Relaxed crystal structures

Mg3Ga (P63/mmc), relaxed in r2SCAN:
{"group": "P6_3/mmc", "cell": {"a": 6.097, "c": 4.979}, "sites": [["Mg", "6h", 0.8305, 0.661, 0.25], ["Ga", "2c", "1/3", "2/3", 0.25]]}

Mg3N (P63/mmc), relaxed in PBE:
{"group": "P6_3/mmc", "cell": {"a": 3.213, "c": 15.644}, "sites": [["N", "2a", 0, 0, 0], ["Mg", "4f", "1/3", "2/3", 0.0669], ["Mg", "2d", "1/3", "2/3", 0.75]]}

Mg3N (P63/mmc), relaxed in r2SCAN:
{"group": "P6_3/mmc", "cell": {"a": 3.186, "c": 15.623}, "sites": [["N", "2a", 0, 0, 0], ["Mg", "4f", "1/3", "2/3", 0.0664], ["Mg", "2d", "1/3", "2/3", 0.75]]}

Mg3N (P63/mmc), relaxed in r2SCAN:
{"group": "P6_3/mmc", "cell": {"a": 3.187, "c": 15.412}, "sites": [["N", "2a", 0, 0, 0], ["Mg", "4f", "1/3", "2/3", 0.0673], ["Mg", "2b", 0, 0, 0.25]]}

Mg3O (P63/mmc), relaxed in PBE:
{"group": "P6_3/mmc", "cell": {"a": 3.116, "c": 15.245}, "sites": [["O", "2a", 0, 0, 0], ["Mg", "4f", "1/3", "2/3", 0.0817], ["Mg", "2b", 0, 0, 0.25]]}

LiMg2N (P63/mmc), relaxed in PBE:
{"group": "P6_3/mmc", "cell": {"a": 3.247, "c": 14.124}, "sites": [["N", "2a", 0, 0, 0], ["Mg", "4f", "1/3", "2/3", 0.0736], ["Li", "2b", 0, 0, 0.25]]}

MgB (P63/mmc), relaxed in r2SCAN:
{"group": "P6_3/mmc", "cell": {"a": 3.121, "c": 11.972}, "sites": [["Mg", "4f", "1/3", "2/3", 0.1113], ["B", "2b", 0, 0, 0.25], ["B", "2d", "1/3", "2/3", 0.75]]}

Mg2Si (P63/mmc), relaxed in r2SCAN:
{"group": "P6_3/mmc", "cell": {"a": 4.594, "c": 6.089}, "sites": [["Mg", "2a", 0, 0, 0], ["Mg", "2d", "1/3", "2/3", 0.75], ["Si", "2c", "1/3", "2/3", 0.25]]}

Mg2BeC (P63/mmc), relaxed in r2SCAN:
{"group": "P6_3/mmc", "cell": {"a": 3.168, "c": 11.795}, "sites": [["Mg", "4f", "1/3", "2/3", 0.1115], ["Be", "2b", 0, 0, 0.25], ["C", "2d", "1/3", "2/3", 0.75]]}
